Relaxed structures from a DFT study of the fcc Ir(111) / 7 atomic planes of N-terminated rock-salt TiN(111) / fcc Ir(111) junction

They can include metastable forms and reference structures, such as a clean host or a free molecule. Learned potentials proposed many of the starting structures, and made any amorphous part.

The stack (Ir160N52Ti39), relaxed in r2SCAN under constraints:
251
Lattice="10.8468 0 0 -5.4234 9.3936 0 0 0 42" pbc="T T F"
Ir 0 1.566 6.5
Ir 2.712 1.566 6.5
Ir 5.423 1.566 6.5
Ir 8.135 1.566 6.5
Ir -1.356 3.914 6.5
Ir 1.356 3.914 6.5
Ir 4.068 3.914 6.5
Ir 6.779 3.914 6.5
Ir -2.712 6.262 6.5
Ir 0 6.262 6.5
Ir 2.712 6.262 6.5
Ir 5.423 6.262 6.5
Ir -4.068 8.611 6.5
Ir -1.356 8.611 6.5
Ir 1.356 8.611 6.5
Ir 4.068 8.611 6.5
Ir 1.356 0.783 8.723
Ir 4.068 0.783 8.723
Ir 6.779 0.783 8.723
Ir 9.491 0.783 8.723
Ir 0 3.131 8.723
Ir 2.712 3.131 8.723
Ir 5.423 3.131 8.723
Ir 8.135 3.131 8.723
Ir -1.356 5.48 8.723
Ir 1.356 5.48 8.723
Ir 4.068 5.48 8.723
Ir 6.779 5.48 8.723
Ir -2.712 7.828 8.723
Ir 0 7.828 8.723
Ir 2.712 7.828 8.723
Ir 5.423 7.828 8.723
Ir 5.424 0 10.926
Ir 8.134 0.002 10.923
Ir 10.84 0.004 10.929
Ir 1.356 2.347 10.926
Ir 4.067 2.342 10.931
Ir 6.78 2.35 10.932
Ir -1.357 2.351 10.93
Ir -2.708 4.699 10.927
Ir 0.007 4.698 10.93
Ir 2.716 4.693 10.927
Ir 5.425 4.692 10.927
Ir -1.359 7.043 10.928
Ir 1.356 7.045 10.926
Ir 4.068 7.044 10.929
Ir 6.773 7.045 10.929
Ir -2.716 9.392 10.927
Ir 6.78 3.901 13.13
Ir 0.031 6.25 13.137
Ir -2.71 6.263 13.133
Ir 5.414 6.276 13.128
Ir -1.39 8.585 13.149
Ir 1.339 8.606 13.135
Ir 2.701 1.548 13.175
Ir 5.414 1.535 13.164
Ir -0.009 1.588 13.174
Ir 8.124 1.602 13.168
Ir -1.326 3.942 13.161
Ir 1.388 3.912 13.17
Ir 4.087 3.876 13.162
Ir 2.753 6.255 13.162
Ir -4.106 8.624 13.161
Ir 4.048 8.645 13.153
Ir 6.765 5.486 15.22
Ir 0.007 7.785 15.302
Ir 2.668 7.875 15.31
Ir 4.029 0.672 15.368
Ir 6.743 0.702 15.354
Ir 1.296 0.779 15.361
Ir 9.426 0.902 15.369
Ir 5.51 2.997 15.393
Ir 2.777 3.078 15.36
Ir 0.046 3.209 15.363
Ir 8.193 3.305 15.362
Ir 4.189 5.377 15.361
Ir 1.509 5.49 15.38
Ir -1.279 5.572 15.377
Ir -2.863 7.787 15.353
Ir 5.281 7.854 15.398
N 1.506 8.704 17.132
N 6.018 2.201 17.246
N 8.12 4.221 17.25
N 5.124 5.124 17.231
N -0.646 6.519 17.17
N 4.024 0.08 17.305
N 8.992 1.343 17.303
N 3.058 2.954 17.345
N 0.166 3.545 17.342
N 2.194 5.801 17.284
N -3.442 7.277 17.268
N 4.429 7.932 17.272
N 1.097 0.733 17.353
Ti 10.273 0.209 18.231
Ti 4.354 1.767 18.216
Ti -1.499 3.033 18.228
Ti 6.409 3.885 18.166
Ti 3.476 4.653 18.237
Ti 0.576 5.265 18.213
Ti -2.276 5.97 18.17
Ti 5.69 6.773 18.176
Ti 2.701 7.494 18.235
Ti -0.195 8.192 18.249
Ti -3.04 8.938 18.227
Ti 7.28 0.957 18.256
Ti 1.443 2.412 18.286
N 5.637 0.484 19.547
N 6.883 5.539 19.516
N 1.035 6.999 19.539
N -1.865 7.717 19.542
N 2.713 1.216 19.605
N -0.214 1.919 19.607
N 7.713 2.641 19.551
N 4.786 3.383 19.564
N 1.859 4.107 19.595
N -1.049 4.825 19.554
N 3.95 6.273 19.55
N -4.791 8.433 19.575
N 3.124 9.147 19.559
Ti 8.141 4.321 20.719
Ti 5.202 5.058 20.72
Ti -0.626 6.556 20.736
Ti -3.533 7.242 20.717
Ti 4.001 0.038 20.766
Ti 1.026 0.715 20.794
Ti 8.972 1.408 20.783
Ti 6.087 2.146 20.75
Ti 3.13 2.9 20.793
Ti 0.197 3.639 20.79
Ti 2.248 5.806 20.77
Ti 4.334 7.92 20.754
Ti 1.46 8.676 20.769
N 6.476 3.855 21.917
N -2.298 6.036 21.907
N 5.625 6.739 21.91
N -3.139 8.915 21.942
N 10.202 0.238 21.974
N 7.299 0.962 21.985
N 4.39 1.683 21.967
N 1.455 2.417 21.998
N -1.463 3.134 21.958
N 3.546 4.577 21.952
N 0.623 5.322 21.968
N 2.703 7.474 21.981
N -0.208 8.201 21.971
Ti 6.887 5.539 23.24
Ti 5.63 0.455 23.285
Ti 2.644 1.169 23.346
Ti 7.754 2.688 23.296
Ti 4.86 3.296 23.269
Ti -1.011 4.922 23.271
Ti 3.98 6.204 23.293
Ti 1.065 7.005 23.269
Ti -1.935 7.734 23.282
Ti 5.949 8.415 23.276
Ti 3.103 9.166 23.272
Ti -0.234 2.003 23.352
Ti 1.942 4.075 23.366
N 0.932 0.677 24.243
N 6.128 2.161 24.241
N 0.213 3.741 24.246
N 8.166 4.407 24.171
N 5.269 5.003 24.169
N -0.66 6.596 24.22
N -3.611 7.219 24.162
N 4.328 7.881 24.226
N 3.899 0.001 24.253
N 8.978 1.468 24.323
N 3.22 2.826 24.261
N 2.328 5.761 24.286
N 1.434 8.669 24.442
Ir 3.032 0.084 26.124
Ir -1.234 2.322 26.139
Ir 6.822 2.426 26.139
Ir 4.127 2.561 26.138
Ir 0.109 4.618 26.149
Ir 2.796 4.9 26.131
Ir -1.126 7.026 26.146
Ir 4.285 7.236 26.148
Ir 0.334 0.12 26.15
Ir 5.64 0.062 26.188
Ir 8.321 0.093 26.195
Ir -2.58 4.714 26.154
Ir 5.543 4.84 26.153
Ir -3.833 7.138 26.152
Ir 1.521 7.156 26.176
Ir 1.538 2.434 26.302
Ir 4.27 0.886 28.34
Ir 5.575 3.247 28.345
Ir -1.204 5.53 28.348
Ir 1.495 5.581 28.344
Ir 6.948 5.566 28.34
Ir -2.515 7.899 28.348
Ir 5.632 7.915 28.348
Ir 1.577 0.85 28.387
Ir 9.673 0.84 28.354
Ir 6.946 0.88 28.376
Ir 0.138 3.185 28.383
Ir 8.28 3.205 28.356
Ir 2.881 3.265 28.382
Ir 4.235 5.598 28.353
Ir 0.168 7.899 28.367
Ir 2.896 7.923 28.365
Ir 8.304 1.649 30.58
Ir 0.173 1.652 30.591
Ir 2.885 1.652 30.595
Ir 5.594 1.652 30.579
Ir -1.18 3.997 30.588
Ir 1.531 4.001 30.592
Ir 4.237 4.001 30.586
Ir 6.952 4.002 30.588
Ir -2.538 6.348 30.589
Ir 0.174 6.345 30.579
Ir 5.597 6.349 30.589
Ir 2.884 6.352 30.581
Ir -3.89 8.7 30.589
Ir -1.178 8.695 30.577
Ir 1.529 8.696 30.583
Ir 4.243 8.699 30.579
Ir 0.174 0.086 32.791
Ir 2.885 0.086 32.791
Ir 5.597 0.086 32.791
Ir 8.309 0.086 32.791
Ir -1.182 2.434 32.791
Ir 1.53 2.434 32.791
Ir 4.241 2.434 32.791
Ir 6.953 2.434 32.791
Ir -2.538 4.783 32.791
Ir 0.174 4.783 32.791
Ir 2.885 4.783 32.791
Ir 5.597 4.783 32.791
Ir -3.894 7.131 32.791
Ir -1.182 7.131 32.791
Ir 1.53 7.131 32.791
Ir 4.241 7.131 32.791
Ir 1.53 0.869 35.014
Ir 4.241 0.869 35.014
Ir 6.953 0.869 35.014
Ir 9.665 0.869 35.014
Ir 0.174 3.217 35.014
Ir 2.885 3.217 35.014
Ir 5.597 3.217 35.014
Ir 8.309 3.217 35.014
Ir -1.182 5.565 35.014
Ir 1.53 5.565 35.014
Ir 4.241 5.565 35.014
Ir 6.953 5.565 35.014
Ir -2.538 7.914 35.014
Ir 0.174 7.914 35.014
Ir 2.885 7.914 35.014
Ir 5.597 7.914 35.014

One of the parted halves (Ir80), relaxed in r2SCAN with the first 32 atoms held:
80
Lattice="10.8468 0 0 -5.4234 9.3936 0 0 0 42" pbc="T T F"
Ir 0 1.566 6.5
Ir 2.712 1.566 6.5
Ir 5.423 1.566 6.5
Ir 8.135 1.566 6.5
Ir -1.356 3.914 6.5
Ir 1.356 3.914 6.5
Ir 4.068 3.914 6.5
Ir 6.779 3.914 6.5
Ir -2.712 6.262 6.5
Ir 0 6.262 6.5
Ir 2.712 6.262 6.5
Ir 5.423 6.262 6.5
Ir -4.068 8.611 6.5
Ir -1.356 8.611 6.5
Ir 1.356 8.611 6.5
Ir 4.068 8.611 6.5
Ir 1.356 0.783 8.723
Ir 4.068 0.783 8.723
Ir 6.779 0.783 8.723
Ir 9.491 0.783 8.723
Ir 0 3.131 8.723
Ir 2.712 3.131 8.723
Ir 5.423 3.131 8.723
Ir 8.135 3.131 8.723
Ir -1.356 5.48 8.723
Ir 1.356 5.48 8.723
Ir 4.068 5.48 8.723
Ir 6.779 5.48 8.723
Ir -2.712 7.828 8.723
Ir 0 7.828 8.723
Ir 2.712 7.828 8.723
Ir 5.423 7.828 8.723
Ir -0.001 -0.001 10.934
Ir 2.711 -0.001 10.934
Ir 5.423 -0.001 10.934
Ir 1.355 2.348 10.935
Ir 4.067 2.348 10.934
Ir 6.778 2.348 10.934
Ir 9.49 2.348 10.934
Ir -0.001 4.696 10.934
Ir 2.711 4.696 10.934
Ir 5.422 4.696 10.934
Ir 8.134 4.696 10.934
Ir -1.357 7.044 10.934
Ir 1.355 7.044 10.934
Ir 4.067 7.044 10.934
Ir 6.778 7.044 10.934
Ir 2.711 9.393 10.934
Ir -0.002 1.564 13.155
Ir 2.71 1.564 13.155
Ir 5.421 1.564 13.154
Ir 8.133 1.564 13.154
Ir -1.358 3.912 13.154
Ir 1.354 3.912 13.155
Ir 4.066 3.912 13.154
Ir 6.777 3.912 13.154
Ir -2.714 6.261 13.154
Ir -0.002 6.261 13.154
Ir 2.71 6.261 13.154
Ir 5.421 6.261 13.154
Ir -4.07 8.609 13.154
Ir -1.358 8.609 13.154
Ir 1.354 8.609 13.154
Ir 4.066 8.609 13.153
Ir 1.359 0.78 15.331
Ir 4.071 0.78 15.33
Ir 6.782 0.78 15.33
Ir 9.494 0.78 15.33
Ir 0.003 3.129 15.331
Ir 2.715 3.129 15.331
Ir 5.427 3.129 15.33
Ir 8.138 3.128 15.33
Ir -1.353 5.477 15.33
Ir 1.359 5.478 15.33
Ir 4.07 5.477 15.33
Ir 6.782 5.477 15.33
Ir -2.709 7.826 15.33
Ir 0.003 7.825 15.33
Ir 2.715 7.826 15.329
Ir 5.426 7.825 15.33

One of the parted halves (Ir77N52Ti39), relaxed in r2SCAN with the first 32 atoms held:
168
Lattice="10.8468 0 0 -5.4234 9.3936 0 0 0 42" pbc="T T F"
Ir 0.6 1.751 32.648
Ir 3.311 1.751 32.648
Ir 6.023 1.751 32.648
Ir 8.735 1.751 32.648
Ir -0.756 4.1 32.648
Ir 1.955 4.1 32.648
Ir 4.667 4.1 32.648
Ir 7.379 4.1 32.648
Ir -2.112 6.448 32.648
Ir 0.6 6.448 32.648
Ir 3.311 6.448 32.648
Ir 6.023 6.448 32.648
Ir -3.468 8.797 32.648
Ir -0.756 8.797 32.648
Ir 1.955 8.797 32.648
Ir 4.667 8.797 32.648
Ir 0.6 0.186 34.871
Ir 3.311 0.186 34.871
Ir 6.023 0.186 34.871
Ir 8.735 0.186 34.871
Ir -0.756 2.534 34.871
Ir 1.955 2.534 34.871
Ir 4.667 2.534 34.871
Ir 7.379 2.534 34.871
Ir -2.112 4.883 34.871
Ir 0.6 4.883 34.871
Ir 3.311 4.883 34.871
Ir 6.023 4.883 34.871
Ir -3.468 7.231 34.871
Ir -0.756 7.231 34.871
Ir 1.955 7.231 34.871
Ir 4.667 7.231 34.871
N 4.43 0.498 17.274
N 1.513 1.228 17.273
N 9.437 1.955 17.272
N 6.521 2.672 17.275
N 3.6 3.392 17.271
N 0.674 4.117 17.281
N -2.242 4.839 17.287
N 5.692 5.56 17.273
N 2.764 6.281 17.265
N -0.161 7 17.278
N -3.074 7.726 17.281
N 4.853 8.453 17.263
N 1.927 9.172 17.264
Ti 2.759 0.021 18.023
Ti -0.158 0.748 18.008
Ti 7.771 1.463 18.012
Ti 4.851 2.184 18.016
Ti 1.93 2.916 18.02
Ti -0.991 3.638 18.035
Ti 6.939 4.353 18.03
Ti 4.022 5.078 18.009
Ti 1.097 5.804 18.02
Ti -1.828 6.524 18.039
Ti 6.101 7.247 18.017
Ti 3.184 7.969 17.997
Ti 0.259 8.687 18.014
N 9.023 0.268 19.548
N 4.441 6.766 19.547
N 6.103 0.982 19.552
N 3.182 1.705 19.55
N 0.255 2.434 19.563
N 8.192 3.159 19.573
N 5.275 3.878 19.558
N 2.345 4.597 19.555
N -0.582 5.319 19.58
N -3.485 6.038 19.577
N 1.504 7.482 19.552
N -1.408 8.197 19.569
N -4.324 8.932 19.557
Ti 2.795 6.268 20.65
Ti 4.86 8.474 20.643
Ti 1.918 9.157 20.644
Ti 4.409 0.487 20.682
Ti 1.509 1.259 20.675
Ti 9.439 1.968 20.671
Ti 6.513 2.643 20.681
Ti 3.615 3.381 20.668
Ti 0.695 4.132 20.707
Ti -2.243 4.838 20.722
Ti 5.711 5.552 20.674
Ti -0.163 6.99 20.682
Ti -3.085 7.74 20.706
N 3.182 7.971 21.835
N 2.759 0.024 21.901
N -0.151 0.758 21.871
N 7.763 1.464 21.868
N 4.852 2.179 21.89
N 1.938 2.918 21.903
N -0.988 3.643 21.925
N 6.943 4.352 21.912
N 4.026 5.08 21.867
N 1.103 5.789 21.886
N -1.833 6.516 21.938
N 6.112 7.261 21.874
N 0.25 8.679 21.88
Ti 8.992 0.279 23.188
Ti 6.073 0.959 23.213
Ti 3.2 1.714 23.194
Ti 5.249 3.904 23.211
Ti 2.371 4.571 23.214
Ti 4.457 6.815 23.182
Ti 1.519 7.43 23.187
Ti -4.302 8.994 23.215
Ti 0.253 2.43 23.256
Ti 8.131 3.16 23.288
Ti -3.464 6.093 23.348
Ti -1.379 8.183 23.274
Ti -0.595 5.244 23.351
N 9.396 1.943 24.143
N 5.676 5.624 24.125
N 2.813 6.292 24.095
N 4.841 8.501 24.083
N 1.927 9.128 24.078
N 4.41 0.481 24.207
N 1.524 1.274 24.221
N 6.465 2.63 24.176
N 3.641 3.372 24.223
N 0.733 4.11 24.246
N -0.121 6.949 24.191
N -3.082 7.793 24.228
N -2.272 4.806 24.321
Ir 6.151 1.946 26.042
Ir 4.335 3.889 26.027
Ir 1.649 4.138 26.038
Ir 5.904 6.219 26.021
Ir -0.816 9.099 26.04
Ir 0.817 1.623 26.055
Ir 8.897 1.75 26.058
Ir 7.705 4.208 26.062
Ir 3.177 6.405 26.052
Ir 0.481 6.652 26.058
Ir -3.431 8.548 26.054
Ir 4.708 8.694 26.056
Ir 1.953 8.89 26.054
Ir 0.617 0.15 28.212
Ir 3.276 0.183 28.213
Ir 6.011 0.226 28.223
Ir 8.762 0.181 28.221
Ir -0.708 2.541 28.21
Ir 1.956 2.542 28.215
Ir 4.647 2.514 28.215
Ir 7.451 2.553 28.212
Ir 6.028 4.824 28.193
Ir -2.091 4.899 28.241
Ir 0.534 4.927 28.214
Ir 3.268 4.857 28.219
Ir -3.478 7.175 28.217
Ir 4.65 7.179 28.214
Ir -0.792 7.258 28.208
Ir 1.936 7.256 28.228
Ir 1.953 0.963 30.443
Ir 4.662 0.969 30.444
Ir 7.389 0.972 30.45
Ir 10.096 0.965 30.448
Ir 0.594 3.322 30.438
Ir 3.304 3.314 30.444
Ir 6.023 3.313 30.436
Ir 1.941 5.675 30.449
Ir 4.66 5.657 30.445
Ir 7.381 5.657 30.445
Ir -2.118 8.008 30.441
Ir 0.598 8.024 30.445
Ir 6.021 7.999 30.443
Ir 8.741 3.316 30.455
Ir -0.766 5.671 30.451
Ir 3.316 8.012 30.458

One of the parted halves (Ir78N52Ti39), relaxed in r2SCAN with the first 32 atoms held:
169
Lattice="10.8468 0 0 -5.4234 9.3936 0 0 0 42" pbc="T T F"
Ir 0 1.566 6.5
Ir 2.712 1.566 6.5
Ir 5.423 1.566 6.5
Ir 8.135 1.566 6.5
Ir -1.356 3.914 6.5
Ir 1.356 3.914 6.5
Ir 4.068 3.914 6.5
Ir 6.779 3.914 6.5
Ir -2.712 6.262 6.5
Ir 0 6.262 6.5
Ir 2.712 6.262 6.5
Ir 5.423 6.262 6.5
Ir -4.068 8.611 6.5
Ir -1.356 8.611 6.5
Ir 1.356 8.611 6.5
Ir 4.068 8.611 6.5
Ir 1.356 0.783 8.723
Ir 4.068 0.783 8.723
Ir 6.779 0.783 8.723
Ir 9.491 0.783 8.723
Ir 0 3.131 8.723
Ir 2.712 3.131 8.723
Ir 5.423 3.131 8.723
Ir 8.135 3.131 8.723
Ir -1.356 5.48 8.723
Ir 1.356 5.48 8.723
Ir 4.068 5.48 8.723
Ir 6.779 5.48 8.723
Ir -2.712 7.828 8.723
Ir 0 7.828 8.723
Ir 2.712 7.828 8.723
Ir 5.423 7.828 8.723
Ir 10.835 0.004 10.933
Ir 1.365 2.349 10.925
Ir 4.078 2.343 10.925
Ir -1.358 2.354 10.931
Ir 6.788 2.351 10.931
Ir 0.008 4.695 10.929
Ir 2.714 4.693 10.914
Ir 5.423 4.7 10.929
Ir 8.136 4.693 10.931
Ir -1.363 7.04 10.923
Ir 1.352 7.038 10.919
Ir 4.062 7.048 10.923
Ir 6.769 7.048 10.928
Ir -2.715 9.391 10.917
Ir -0.002 9.385 10.924
Ir 2.708 9.392 10.934
Ir 1.398 3.936 13.143
Ir 4.116 3.908 13.148
Ir 2.681 6.234 13.134
Ir 5.389 6.298 13.148
Ir 5.47 1.527 13.157
Ir 0.017 1.616 13.156
Ir 2.747 1.567 13.151
Ir 8.142 1.584 13.17
Ir -1.347 3.909 13.172
Ir 6.806 3.912 13.16
Ir -0.02 6.217 13.154
Ir -2.752 6.253 13.157
Ir 1.348 8.54 13.159
Ir -4.093 8.64 13.161
Ir -1.373 8.583 13.155
Ir 4.03 8.647 13.175
Ir 6.873 0.599 15.348
Ir 4.146 0.713 15.333
Ir 1.394 0.889 15.326
Ir 9.528 1.098 15.323
Ir 5.644 3.014 15.318
Ir 2.913 3.114 15.336
Ir -1.556 5.394 15.312
Ir 4.003 5.471 15.287
Ir -0.058 7.676 15.318
Ir -2.802 7.818 15.328
Ir 5.306 7.992 15.345
Ir 0.18 3.351 15.35
Ir 6.614 5.532 15.354
Ir 2.58 7.591 15.362
N 2.794 6.304 17.022
N 9.422 1.897 17.166
N 6.443 2.718 17.162
N 3.51 3.413 17.245
N 0.651 4.129 17.156
N -2.19 4.87 17.166
N 5.711 5.562 17.201
N -0.09 7.055 17.227
N 1.908 9.197 17.185
N 4.383 0.553 17.306
N 1.478 1.162 17.299
N -3.026 7.74 17.304
N 4.874 8.38 17.256
Ti 7.718 1.509 18.09
Ti 1.873 2.894 18.138
Ti -1.006 3.596 18.1
Ti 6.974 4.376 18.104
Ti 1.108 5.784 18.145
Ti 2.754 0.024 18.231
Ti -0.205 0.689 18.174
Ti 4.799 2.257 18.176
Ti 4.005 5.12 18.169
Ti -1.749 6.529 18.161
Ti 6.142 7.23 18.194
Ti 3.166 7.974 18.172
Ti 0.242 8.745 18.183
N 9.012 0.258 19.494
N 6.096 1.004 19.504
N 3.159 1.724 19.541
N 0.242 2.43 19.5
N 8.181 3.155 19.465
N 5.254 3.891 19.491
N 2.33 4.612 19.48
N -0.564 5.327 19.481
N -3.484 6.037 19.513
N 4.43 6.762 19.501
N 1.524 7.495 19.488
N -1.399 8.213 19.538
N -4.336 8.923 19.547
Ti 4.44 0.514 20.747
Ti 1.495 1.231 20.739
Ti 9.432 1.947 20.704
Ti 6.508 2.671 20.693
Ti 3.556 3.397 20.714
Ti 0.659 4.144 20.688
Ti -2.241 4.847 20.693
Ti 5.67 5.532 20.715
Ti 2.759 6.292 20.714
Ti -0.134 7.032 20.709
Ti -3.065 7.715 20.743
Ti 4.864 8.423 20.723
Ti 1.956 9.179 20.696
N 2.761 0.026 21.849
N -0.169 0.751 21.831
N 7.766 1.479 21.819
N 4.848 2.197 21.834
N 1.921 2.916 21.836
N -1.001 3.632 21.814
N 6.935 4.358 21.82
N 4.011 5.084 21.831
N 1.093 5.802 21.828
N -1.826 6.518 21.834
N 6.099 7.245 21.841
N 3.172 7.973 21.831
N 0.258 8.701 21.837
Ti 9.021 0.267 23.369
Ti 6.099 0.988 23.371
Ti 3.175 1.708 23.384
Ti 0.254 2.436 23.368
Ti 8.181 3.155 23.357
Ti 5.259 3.871 23.369
Ti 2.338 4.6 23.37
Ti -0.582 5.327 23.363
Ti 7.347 6.042 23.373
Ti 4.429 6.764 23.377
Ti 1.51 7.494 23.371
Ti -1.412 8.216 23.385
Ti -4.33 8.935 23.387
N 4.431 0.509 24.127
N 1.503 1.231 24.124
N 9.431 1.953 24.112
N 6.516 2.675 24.112
N 3.592 3.398 24.119
N 0.668 4.12 24.112
N -2.246 4.837 24.111
N 5.68 5.559 24.118
N 2.758 6.286 24.116
N -0.158 7.007 24.117
N -3.08 7.727 24.126
N 4.843 8.454 24.12
N 1.927 9.18 24.115

One of the parted halves (Ir80), relaxed in r2SCAN with the first 32 atoms held:
80
Lattice="10.8468 0 0 -5.4234 9.3936 0 0 0 42" pbc="T T F"
Ir 0.6 1.751 32.648
Ir 3.311 1.751 32.648
Ir 6.023 1.751 32.648
Ir 8.735 1.751 32.648
Ir -0.756 4.1 32.648
Ir 1.955 4.1 32.648
Ir 4.667 4.1 32.648
Ir 7.379 4.1 32.648
Ir -2.112 6.448 32.648
Ir 0.6 6.448 32.648
Ir 3.311 6.448 32.648
Ir 6.023 6.448 32.648
Ir -3.468 8.797 32.648
Ir -0.756 8.797 32.648
Ir 1.955 8.797 32.648
Ir 4.667 8.797 32.648
Ir 0.6 0.186 34.871
Ir 3.311 0.186 34.871
Ir 6.023 0.186 34.871
Ir 8.735 0.186 34.871
Ir -0.756 2.534 34.871
Ir 1.955 2.534 34.871
Ir 4.667 2.534 34.871
Ir 7.379 2.534 34.871
Ir -2.112 4.883 34.871
Ir 0.6 4.883 34.871
Ir 3.311 4.883 34.871
Ir 6.023 4.883 34.871
Ir -3.468 7.231 34.871
Ir -0.756 7.231 34.871
Ir 1.955 7.231 34.871
Ir 4.667 7.231 34.871
Ir 0.6 1.751 26.041
Ir 3.312 1.75 26.041
Ir 6.024 1.751 26.042
Ir 8.735 1.751 26.042
Ir -0.756 4.099 26.041
Ir 1.956 4.099 26.04
Ir 4.668 4.099 26.041
Ir 7.38 4.099 26.042
Ir -2.111 6.448 26.042
Ir 0.6 6.447 26.041
Ir 3.312 6.448 26.041
Ir 6.024 6.447 26.041
Ir -3.467 8.796 26.041
Ir -0.755 8.796 26.042
Ir 1.956 8.796 26.042
Ir 4.668 8.796 26.041
Ir 0.596 0.185 28.217
Ir 3.308 0.185 28.217
Ir 6.019 0.185 28.218
Ir 8.731 0.185 28.218
Ir -0.759 2.534 28.218
Ir 1.952 2.534 28.217
Ir 4.663 2.533 28.218
Ir 7.375 2.534 28.218
Ir -2.116 4.882 28.218
Ir 0.596 4.882 28.218
Ir 3.307 4.882 28.217
Ir 6.019 4.882 28.217
Ir -3.472 7.231 28.217
Ir -0.76 7.231 28.218
Ir 1.952 7.231 28.217
Ir 4.664 7.231 28.218
Ir 1.954 0.969 30.437
Ir 4.665 0.968 30.438
Ir 7.377 0.968 30.438
Ir 10.089 0.968 30.437
Ir 0.598 3.317 30.437
Ir 3.309 3.317 30.437
Ir 6.021 3.317 30.438
Ir 8.733 3.317 30.437
Ir -0.758 5.665 30.437
Ir 1.954 5.665 30.437
Ir 4.665 5.665 30.437
Ir 7.377 5.665 30.437
Ir -2.114 8.014 30.437
Ir 0.598 8.014 30.437
Ir 3.31 8.014 30.438
Ir 6.021 8.014 30.437
